Relaxed structures: P31c Si3N4(10-10) on R-3m Ba2NF(10-14)

3 cells of Si3N4(10-10) on 4 of Ba2NF(10-14), with [1-210] along [1-210]; the film is strained by +2.7% and −4.8% in the plane and +0.6% along its normal. The learned potential PET-MAD placed the film on the substrate, for up to three pairs of terminations. DFT then relaxed up to 6 Å on each side of the interface, with the rest of the substrate held and the rest of the film rigid, and the same atoms of each slab alone.

The interface (64 Ba, 32 F, 176 N and 108 Si atoms), relaxed in r2SCAN+rVV10:
380
Lattice="7.9535 0 0 0 16.0306 0 0 0 56" pbc="T T F"
Ba 0.005 0.511 7.24
Ba 3.982 0.511 7.24
Ba 0.005 8.527 7.24
Ba 3.982 8.527 7.24
F 2.002 6.34 7.428
F 5.978 6.34 7.428
F 2.002 14.355 7.428
F 5.978 14.355 7.428
Ba 3.97 4.147 7.467
Ba 7.947 4.147 7.467
Ba 3.97 12.162 7.467
Ba 7.947 12.162 7.467
N 1.993 2.205 7.589
N 5.97 2.205 7.589
N 1.993 10.22 7.589
N 5.97 10.22 7.589
F 0.005 0.23 10.036
F 3.982 0.23 10.036
F 0.005 8.245 10.036
F 3.982 8.245 10.036
Ba 1.984 2.364 10.131
Ba 5.961 2.364 10.131
Ba 1.984 10.379 10.131
Ba 5.961 10.379 10.131
N 0 4.272 10.151
N 3.976 4.272 10.151
N 0 12.288 10.151
N 3.976 12.288 10.151
Ba 1.987 6.12 10.255
Ba 5.963 6.12 10.255
Ba 1.987 14.135 10.255
Ba 5.963 14.135 10.255
F 1.988 2.158 13.034
F 5.965 2.158 13.034
Ba 0 4.276 12.954
Ba 3.977 4.276 12.954
N 1.988 6.165 13.034
N 5.965 6.165 13.034
F 1.988 10.173 13.034
F 5.965 10.173 13.034
Ba 0 12.292 12.954
Ba 3.977 12.292 12.954
N 1.988 14.181 13.034
N 5.965 14.181 13.034
Ba 0 0.039 13.115
Ba 3.977 0.039 13.115
Ba 0 8.054 13.115
Ba 3.977 8.054 13.115
Ba 1.988 6.249 15.777
Ba 5.965 6.249 15.777
Ba 1.988 14.265 15.777
Ba 5.965 14.265 15.777
N 0 0.123 15.857
N 3.977 0.123 15.857
Ba 1.988 2.012 15.937
Ba 5.965 2.012 15.937
F 0 4.131 15.857
F 3.977 4.131 15.857
N 0 8.138 15.857
N 3.977 8.138 15.857
Ba 1.988 10.027 15.937
Ba 5.965 10.027 15.937
F 0 12.146 15.857
F 3.977 12.146 15.857
Ba 0 0.207 18.599
Ba 3.977 0.207 18.599
Ba 0 8.222 18.599
Ba 3.977 8.222 18.599
N 1.988 2.096 18.68
N 5.965 2.096 18.68
F 1.988 6.104 18.68
F 5.965 6.104 18.68
N 1.988 10.111 18.68
N 5.965 10.111 18.68
F 1.988 14.119 18.68
F 5.965 14.119 18.68
Ba 0 3.985 18.76
Ba 3.977 3.985 18.76
Ba 0 12 18.76
Ba 3.977 12 18.76
Ba 1.988 2.18 21.422
Ba 5.965 2.18 21.422
Ba 1.988 10.195 21.422
Ba 5.965 10.195 21.422
F 0 0.062 21.503
F 3.977 0.062 21.503
N 0 4.069 21.503
N 3.977 4.069 21.503
F 0 8.077 21.503
F 3.977 8.077 21.503
N 0 12.084 21.503
N 3.977 12.084 21.503
Ba 1.988 5.958 21.583
Ba 5.965 5.958 21.583
Ba 1.988 13.973 21.583
Ba 5.965 13.973 21.583
F 1.936 1.916 24.033
N 5.86 5.995 24.088
F 5.719 9.961 24.063
N 6.073 14.048 24.134
F 5.99 1.979 24.243
Ba 3.99 4.136 24.248
Ba 7.947 4.103 24.168
N 1.855 5.893 24.368
Ba 3.872 7.874 24.445
F 2.086 10.059 24.381
Ba 7.921 12.075 24.422
Ba 4.003 12.177 24.401
Ba 0.019 15.859 24.364
N 1.913 14.169 24.47
Ba 4.025 15.956 24.461
Ba 7.653 7.718 24.925
F 7.623 10.093 26.221
F 7.378 4.338 26.736
Ba 6.302 1.979 26.895
F 4.183 3.637 26.947
N 4.019 7.819 26.955
F 4.221 11.795 27.023
N 4.417 16.026 26.993
Ba 1.9 5.33 27.091
Ba 1.944 14.869 27.255
Ba 1.949 9.43 27.383
N 0.684 1.219 27.616
N 0.169 7.274 27.7
Ba 5.459 5.821 27.878
Ba 5.618 9.696 27.947
Ba 5.447 13.958 28.008
Ba 3.705 1.618 28.951
Si 0.467 1.329 29.25
Si 0.312 6.931 29.312
Si 0.413 12.168 29.251
N 0.759 5.226 29.847
N 0.775 10.505 29.893
N 3.553 4.468 29.952
N 3.569 9.853 30.023
N 0.818 15.816 30.015
N 6.755 1.244 30.098
N 3.577 15.134 30.05
N 1.32 2.53 30.195
N 6.718 6.625 30.215
N 6.734 11.941 30.173
N 1.312 7.919 30.279
N 1.348 13.192 30.295
Si 1.981 4.181 30.409
N 6.149 3.921 30.527
Si 2.028 9.506 30.507
Si 2.033 14.761 30.535
N 6.157 9.265 30.623
N 6.157 14.585 30.616
Si 7.291 5.122 30.831
Si 7.303 10.467 30.868
Si 7.286 15.795 30.872
Si 6.339 2.4 31.301
Si 4.543 4.151 31.293
Si 6.306 7.75 31.408
Si 4.536 9.483 31.355
Si 6.326 13.053 31.387
Si 4.557 14.793 31.39
Si 1.251 2.378 31.933
N 4.691 2.473 31.912
Si 1.258 7.724 31.988
N 4.7 7.851 32.036
Si 1.26 13.038 32.014
N 4.72 13.175 32.042
N 2.031 3.867 32.174
N 2.069 9.197 32.262
N 2.069 14.516 32.288
N 2.195 1.126 32.55
N 7.582 2.393 32.522
N 7.623 5.115 32.54
N 2.192 6.462 32.576
N 7.593 7.739 32.575
N 7.64 10.467 32.572
N 2.202 11.793 32.605
N 7.592 13.078 32.572
N 7.626 15.816 32.572
N 4.791 5.237 32.65
N 4.801 10.588 32.693
N 4.801 15.941 32.682
Si 3.869 1.364 32.979
Si 3.861 6.695 32.99
Si 3.872 12.03 33.009
Si 1.314 5.089 33.1
Si 1.325 10.425 33.134
Si 1.322 15.78 33.117
Si 6.256 5.101 33.589
Si 6.266 10.443 33.611
Si 6.264 15.793 33.615
Si 7.311 2.414 34.227
Si 7.307 7.748 34.254
Si 7.306 13.094 34.256
N 6.319 1.107 34.662
N 3.657 1.656 34.699
N 6.374 3.778 34.66
N 6.312 6.436 34.657
N 3.654 6.981 34.71
N 6.377 9.117 34.674
N 6.32 11.783 34.672
N 3.656 12.339 34.719
N 6.373 14.465 34.672
N 1.432 5.18 34.815
N 1.433 10.529 34.836
N 1.435 15.876 34.824
N 0.848 2.527 35.131
N 0.848 7.871 35.131
N 0.848 13.214 35.131
Si 2.07 1.345 35.399
Si 2.07 6.688 35.399
Si 2.07 12.032 35.399
Si 5.012 1.347 35.753
Si 5.012 6.69 35.753
Si 5.012 12.034 35.753
Si 1.032 4.013 35.995
Si 1.032 9.356 35.995
Si 1.032 14.7 35.995
Si 6.044 4.021 36.345
Si 6.044 9.365 36.345
Si 6.044 14.708 36.345
N 4.823 5.204 36.616
N 4.823 10.547 36.616
N 4.823 15.891 36.616
N 5.388 2.534 36.928
N 5.388 7.877 36.928
N 5.388 13.22 36.928
N 7.618 4.35 37.003
N 7.618 9.693 37.003
N 7.618 15.037 37.003
N 2.419 1.086 37.088
N 2.334 3.772 37.129
N 2.419 6.43 37.088
N 2.334 9.115 37.129
N 2.419 11.773 37.088
N 2.334 14.459 37.129
Si 3.355 5.07 37.536
Si 3.355 10.413 37.536
Si 3.355 15.757 37.536
Si 2.28 2.401 38.149
Si 2.28 7.745 38.149
Si 2.28 13.088 38.149
Si 5.293 2.408 38.65
Si 5.293 7.752 38.65
Si 5.293 13.095 38.65
Si 7.82 4.004 38.682
Si 7.82 9.348 38.682
Si 7.82 14.691 38.682
N 0.725 2.522 38.923
N 0.725 7.866 38.923
N 0.725 13.209 38.923
N 3.647 2.404 39.243
N 6.171 3.767 39.221
N 3.647 7.747 39.243
N 6.171 9.111 39.221
N 3.647 13.091 39.243
N 6.171 14.454 39.221
N 6.171 1.095 39.269
N 3.649 5.072 39.251
N 6.171 6.439 39.269
N 3.649 10.416 39.251
N 6.171 11.783 39.269
N 3.649 15.759 39.251
N 0.725 5.196 39.569
N 0.725 10.54 39.569
N 0.725 15.883 39.569
Si 7.819 1.333 39.814
Si 5.294 5.08 39.844
Si 7.819 6.677 39.814
Si 5.294 10.423 39.844
Si 7.819 12.02 39.814
Si 5.294 15.767 39.844
Si 2.281 5.079 40.342
Si 2.281 10.423 40.342
Si 2.281 15.766 40.342
Si 3.354 2.402 40.959
Si 3.354 7.745 40.959
Si 3.354 13.089 40.959
N 2.337 1.102 41.366
N 2.418 3.764 41.402
N 2.337 6.446 41.366
N 2.418 9.108 41.402
N 2.337 11.789 41.366
N 2.418 14.451 41.402
N 7.62 1.679 41.492
N 7.62 7.022 41.492
N 7.62 12.366 41.492
N 5.383 5.202 41.567
N 5.383 10.545 41.567
N 5.383 15.889 41.567
N 4.824 2.527 41.877
N 4.824 7.871 41.877
N 4.824 13.214 41.877
Si 6.046 1.345 42.146
Si 6.046 6.688 42.146
Si 6.046 12.032 42.146
Si 1.035 1.347 42.5
Si 1.035 6.69 42.5
Si 1.035 12.034 42.5
Si 5.009 4.013 42.741
Si 5.009 9.356 42.741
Si 5.009 14.7 42.741
Si 2.067 4.021 43.091
Si 2.067 9.365 43.091
Si 2.067 14.708 43.091
N 0.846 5.204 43.362
N 0.846 10.547 43.362
N 0.846 15.891 43.362
N 1.411 2.534 43.675
N 3.641 4.35 43.749
N 1.411 7.877 43.675
N 3.641 9.693 43.749
N 1.411 13.22 43.675
N 3.641 15.037 43.749
N 6.373 1.111 43.819
N 6.321 3.773 43.814
N 6.373 6.454 43.819
N 6.321 9.117 43.814
N 6.373 11.798 43.819
N 6.321 14.46 43.814
Si 7.303 5.087 44.235
Si 7.303 10.43 44.235
Si 7.303 15.774 44.235
Si 6.248 2.439 44.875
Si 6.248 7.782 44.875
Si 6.248 13.126 44.875
Si 1.295 2.451 45.377
Si 1.295 7.795 45.377
Si 1.295 13.138 45.377
Si 3.858 4.039 45.479
Si 3.858 9.383 45.479
Si 3.858 14.726 45.479
N 4.786 2.585 45.784
N 4.786 7.928 45.784
N 4.786 13.272 45.784
N 7.611 2.452 45.933
N 2.171 3.833 45.892
N 7.577 5.073 45.928
N 7.611 7.796 45.933
N 2.171 9.176 45.892
N 7.577 10.416 45.928
N 7.611 13.139 45.933
N 2.171 14.52 45.892
N 7.577 15.76 45.928
N 2.03 1.233 46.27
N 2.03 6.576 46.27
N 2.03 11.92 46.27
Si 1.255 5.114 46.449
N 4.675 5.191 46.447
Si 1.255 10.458 46.449
N 4.675 10.534 46.447
Si 1.255 15.801 46.449
N 4.675 15.878 46.447
Si 6.26 5.066 47.086
Si 6.26 10.409 47.086
Si 6.26 15.752 47.086
Si 4.545 1.498 47.164
Si 4.545 6.841 47.164
Si 4.545 12.185 47.164
Si 7.233 2.359 47.618
Si 7.233 7.702 47.618
Si 7.233 13.046 47.618
N 6.128 1.195 47.898
N 6.128 6.539 47.898
N 6.128 11.882 47.898
Si 2.099 1.516 48.063
Si 2.099 6.86 48.063
Si 2.099 12.204 48.063
N 1.369 5.25 48.248
N 1.369 10.594 48.248
N 1.369 15.937 48.248
N 6.757 3.917 48.262
N 6.757 9.261 48.262
N 6.757 14.604 48.262
N 3.59 1.979 48.417
N 3.59 7.322 48.417
N 3.59 12.666 48.417
N 0.748 2.44 48.593
N 0.748 7.783 48.593
N 0.748 13.127 48.593
Si 0.402 4.061 48.787
Si 0.402 9.405 48.787
Si 0.402 14.748 48.787

The strained slab of P31c Si3N4(10-10) alone (144 N and 108 Si atoms), relaxed in r2SCAN+rVV10:
252
Lattice="7.9535 0 0 0 16.0306 0 0 0 33.6" pbc="T T F"
Si 0.382 1.27 7.258
Si 0.382 6.614 7.258
Si 0.382 11.957 7.258
N 0.729 5.001 7.447
N 0.729 10.344 7.447
N 0.729 15.688 7.447
N 3.561 4.528 7.599
N 3.562 9.871 7.599
N 3.562 15.215 7.599
N 6.736 1.127 7.784
N 1.347 2.459 7.778
N 6.736 6.471 7.784
N 1.347 7.803 7.778
N 6.736 11.814 7.784
N 1.347 13.146 7.778
Si 2.07 4.061 7.972
Si 2.07 9.405 7.972
Si 2.071 14.748 7.972
N 6.103 3.748 8.132
N 6.103 9.091 8.132
N 6.104 14.435 8.132
Si 7.208 4.913 8.419
Si 7.208 10.256 8.419
Si 7.208 15.6 8.419
Si 4.517 4.055 8.858
Si 4.517 9.398 8.859
Si 4.517 14.742 8.858
Si 6.23 2.276 8.951
Si 6.229 7.619 8.951
Si 6.23 12.963 8.951
Si 1.218 2.316 9.583
N 4.64 2.412 9.582
Si 1.218 7.66 9.583
N 4.64 7.755 9.582
Si 1.218 13.004 9.583
N 4.641 13.099 9.582
N 1.992 3.787 9.758
N 1.992 9.13 9.758
N 1.992 14.474 9.758
N 2.139 1.044 10.141
N 7.542 2.289 10.116
N 7.58 5.013 10.109
N 2.139 6.387 10.141
N 7.542 7.632 10.116
N 7.58 10.355 10.109
N 2.139 11.731 10.141
N 7.542 12.977 10.116
N 7.58 15.698 10.109
N 4.769 5.153 10.225
N 4.769 10.497 10.225
N 4.769 15.84 10.225
Si 3.826 1.251 10.542
Si 3.826 6.594 10.542
Si 3.826 11.938 10.542
Si 1.267 5.007 10.664
Si 1.267 10.35 10.664
Si 1.267 15.694 10.664
Si 6.212 5.002 11.162
Si 6.212 10.345 11.162
Si 6.212 15.689 11.162
Si 7.264 2.308 11.809
Si 7.264 7.651 11.809
Si 7.264 12.995 11.809
N 6.282 0.995 12.226
N 6.334 3.676 12.226
N 6.282 6.338 12.226
N 6.334 9.019 12.226
N 6.282 11.681 12.226
N 6.334 14.363 12.226
N 3.613 1.54 12.264
N 3.613 6.884 12.264
N 3.613 12.227 12.264
N 1.388 5.084 12.373
N 1.388 10.428 12.373
N 1.388 15.771 12.373
N 0.807 2.427 12.686
N 0.807 7.77 12.686
N 0.807 13.114 12.686
Si 2.029 1.244 12.954
Si 2.029 6.588 12.954
Si 2.029 11.931 12.954
Si 4.971 1.246 13.308
Si 4.971 6.59 13.308
Si 4.971 11.933 13.308
Si 0.991 3.912 13.55
Si 0.991 9.256 13.55
Si 0.991 14.599 13.55
Si 6.003 3.921 13.9
Si 6.003 9.264 13.9
Si 6.003 14.608 13.9
N 4.782 5.103 14.171
N 4.782 10.447 14.171
N 4.782 15.79 14.171
N 5.347 2.433 14.483
N 5.347 7.776 14.483
N 5.347 13.12 14.483
N 2.378 0.985 14.643
N 7.577 4.249 14.558
N 2.378 6.329 14.643
N 7.577 9.593 14.558
N 2.378 11.673 14.643
N 7.577 14.936 14.558
N 2.293 3.671 14.684
N 2.293 9.014 14.684
N 2.293 14.358 14.684
Si 3.314 4.969 15.091
Si 3.314 10.313 15.091
Si 3.314 15.656 15.091
Si 2.239 2.301 15.704
Si 2.239 7.644 15.704
Si 2.239 12.988 15.704
Si 5.252 2.308 16.205
Si 7.779 3.904 16.237
Si 5.252 7.651 16.205
Si 7.779 9.247 16.237
Si 5.252 12.995 16.205
Si 7.779 14.591 16.237
N 0.684 2.422 16.478
N 0.684 7.765 16.478
N 0.684 13.109 16.478
N 6.13 0.995 16.824
N 3.606 2.303 16.799
N 6.13 3.667 16.776
N 3.608 4.972 16.806
N 6.13 6.338 16.824
N 3.606 7.647 16.799
N 6.13 9.01 16.776
N 3.608 10.315 16.806
N 6.13 11.682 16.824
N 3.606 12.99 16.799
N 6.13 14.354 16.776
N 3.608 15.659 16.806
N 0.684 5.096 17.124
N 0.684 10.439 17.124
N 0.684 15.783 17.124
Si 7.778 1.232 17.369
Si 5.253 4.979 17.399
Si 7.778 6.576 17.369
Si 5.253 10.322 17.399
Si 7.778 11.919 17.369
Si 5.253 15.666 17.399
Si 2.24 4.979 17.897
Si 2.24 10.322 17.897
Si 2.24 15.666 17.897
Si 3.313 2.301 18.514
Si 3.313 7.644 18.514
Si 3.313 12.988 18.514
N 2.296 1.001 18.921
N 2.296 6.345 18.921
N 2.296 11.688 18.921
N 7.579 1.578 19.048
N 2.377 3.664 18.957
N 7.579 6.921 19.048
N 2.377 9.007 18.957
N 7.579 12.265 19.048
N 2.377 14.351 18.957
N 5.342 5.101 19.122
N 5.342 10.445 19.122
N 5.342 15.788 19.122
N 4.784 2.427 19.432
N 4.784 7.77 19.432
N 4.784 13.114 19.432
Si 6.005 1.244 19.701
Si 6.005 6.588 19.701
Si 6.005 11.931 19.701
Si 0.994 1.246 20.055
Si 0.994 6.59 20.055
Si 0.994 11.933 20.055
Si 4.968 3.912 20.296
Si 4.968 9.256 20.296
Si 4.968 14.599 20.296
Si 2.026 3.921 20.646
Si 2.026 9.264 20.646
Si 2.026 14.608 20.646
N 0.805 5.103 20.918
N 0.805 10.447 20.918
N 0.805 15.79 20.918
N 1.37 2.433 21.23
N 1.37 7.776 21.23
N 1.37 13.12 21.23
N 3.6 4.249 21.304
N 3.6 9.593 21.304
N 3.6 14.936 21.304
N 6.332 1.01 21.374
N 6.28 3.673 21.369
N 6.332 6.354 21.374
N 6.28 9.016 21.369
N 6.332 11.697 21.374
N 6.28 14.36 21.369
Si 7.262 4.986 21.79
Si 7.262 10.33 21.79
Si 7.262 15.673 21.79
Si 6.207 2.338 22.43
Si 6.207 7.682 22.43
Si 6.207 13.025 22.43
Si 1.254 2.351 22.932
Si 1.254 7.694 22.932
Si 1.254 13.038 22.932
Si 3.817 3.938 23.034
Si 3.817 9.282 23.034
Si 3.817 14.626 23.034
N 4.745 2.484 23.339
N 4.745 7.828 23.339
N 4.745 13.171 23.339
N 2.13 3.732 23.447
N 2.13 9.075 23.447
N 2.13 14.419 23.447
N 7.57 2.352 23.488
N 7.536 4.972 23.483
N 7.57 7.695 23.488
N 7.536 10.316 23.483
N 7.57 13.039 23.488
N 7.536 15.659 23.483
N 1.989 1.132 23.826
N 1.989 6.476 23.826
N 1.989 11.819 23.826
Si 1.214 5.013 24.004
N 4.634 5.09 24.002
Si 1.214 10.357 24.004
N 4.634 10.434 24.002
Si 1.214 15.7 24.004
N 4.634 15.777 24.002
Si 6.219 4.965 24.641
Si 6.219 10.308 24.641
Si 6.219 15.652 24.641
Si 4.504 1.397 24.719
Si 4.504 6.741 24.719
Si 4.504 12.084 24.719
Si 7.192 2.258 25.173
Si 7.192 7.602 25.173
Si 7.192 12.945 25.173
N 6.087 1.095 25.453
N 6.087 6.438 25.453
N 6.087 11.782 25.453
Si 2.058 1.416 25.618
Si 2.058 6.759 25.618
Si 2.058 12.103 25.618
N 6.716 3.817 25.817
N 1.328 5.149 25.803
N 6.716 9.16 25.817
N 1.328 10.493 25.803
N 6.716 14.504 25.817
N 1.328 15.836 25.803
N 3.549 1.878 25.972
N 3.549 7.222 25.972
N 3.549 12.565 25.972
N 0.707 2.339 26.148
N 0.707 7.682 26.148
N 0.707 13.026 26.148
Si 0.361 3.96 26.342
Si 0.361 9.304 26.342
Si 0.361 14.647 26.342
